Relaxed surfaces of Zr6MnTe2 (P-62m)

Miller indices refer to the conventional cell with roughly a = 7.8 Å, c = 3.7 Å. A slab's termination, or an adsorbate's site, needn't be the most stable one. Unless it was free, the lattice is the bulk crystal's, which may come from another functional.

A (10-10) slab (2 Mn, 4 Te and 12 Zr atoms, net moment 1.7 μB), relaxed in r2SCAN:
18
Lattice="3.7384 0 0 0 7.7522 0 0 0 27.1985" pbc="T T F"
Zr 0 2.266 7.867
Te 1.869 7.694 7.981
Zr 1.869 4.753 8.545
Mn 0 3.954 10.158
Zr 1.869 1.993 10.282
Zr 0 7.063 10.308
Zr 1.869 4.834 11.831
Te 1.869 0.012 12.522
Zr 0 2.315 12.973
Zr 0 6.191 14.226
Te 1.869 3.888 14.677
Zr 1.869 0.958 15.368
Zr 0 3.187 16.891
Zr 1.869 5.869 16.916
Mn 0 0.078 17.04
Zr 1.869 0.877 18.654
Te 1.869 3.818 19.218
Zr 0 6.142 19.331

A (11-20) slab (3 Mn, 6 Te and 18 Zr atoms, net moment 2.2 μB), relaxed in r2SCAN with the first 9 atoms held:
27
Lattice="3.7384 0 0 0 13.4271 0 0 0 25.5564" pbc="T T F"
Zr 1.869 5.095 11.376
Zr 1.869 8.333 11.376
Te 1.869 2.238 12.311
Mn 0 6.714 12.311
Te 1.869 11.189 12.311
Zr 0 0 13.02
Zr 0 3.971 13.894
Zr 0 9.456 13.894
Zr 1.869 6.714 14.18
Zr 1.869 1.583 7.618
Zr 1.869 11.844 7.618
Mn 0 0 8.396
Te 1.869 4.524 8.381
Te 1.869 8.904 8.381
Zr 0 6.714 9.357
Zr 0 2.765 10.017
Zr 0 10.662 10.017
Zr 1.869 0 10.281
Zr 1.869 1.626 15.224
Zr 1.869 11.801 15.224
Mn 0 0 16.311
Te 1.869 4.471 16.267
Te 1.869 8.956 16.267
Zr 0 6.714 16.505
Zr 0 2.53 17.51
Zr 0 10.897 17.51
Zr 1.869 0 18.14

A (21-30) slab (5 Mn, 10 Te and 30 Zr atoms, net moment 3.7 μB), relaxed in r2SCAN with the first 18 atoms held:
45
Lattice="3.7384 0 0 0 20.5103 0 0 0 28.4469" pbc="T T F"
Te 1.869 17.58 12.107
Zr 0 4.457 12.298
Zr 1.869 10.203 12.575
Te 1.869 13.185 12.953
Zr 1.869 1.818 13.097
Zr 1.869 7.024 13.187
Zr 0 15.517 13.227
Zr 0 19.582 13.334
Mn 0 8.79 13.799
Te 1.869 4.395 14.645
Zr 0 11.782 14.835
Zr 1.869 17.528 15.112
Te 1.869 0 15.491
Zr 1.869 9.143 15.635
Zr 1.869 14.349 15.724
Zr 0 2.332 15.764
Zr 0 6.396 15.872
Mn 0 16.115 16.336
Zr 1.869 16.002 7.611
Te 1.869 18.997 7.828
Zr 1.869 12.911 8.214
Zr 0 0.728 8.506
Mn 0 14.611 8.69
Te 1.869 10.187 9.528
Zr 0 17.633 9.779
Zr 1.869 2.875 9.949
Te 1.869 5.894 10.355
Zr 1.869 14.982 10.537
Zr 1.869 20.196 10.684
Zr 0 12.224 10.798
Zr 0 8.223 10.894
Mn 0 1.576 11.211
Te 1.869 11.731 17.262
Zr 0 19.113 17.314
Zr 1.869 4.336 17.619
Zr 0 9.574 17.919
Te 1.869 7.326 18.115
Zr 0 13.854 18.143
Zr 1.869 1.134 18.228
Zr 1.869 16.405 18.182
Mn 0 2.929 18.985
Zr 0 5.627 19.69
Te 1.869 18.959 19.725
Zr 0 0.609 20.59
Zr 1.869 3.209 20.777
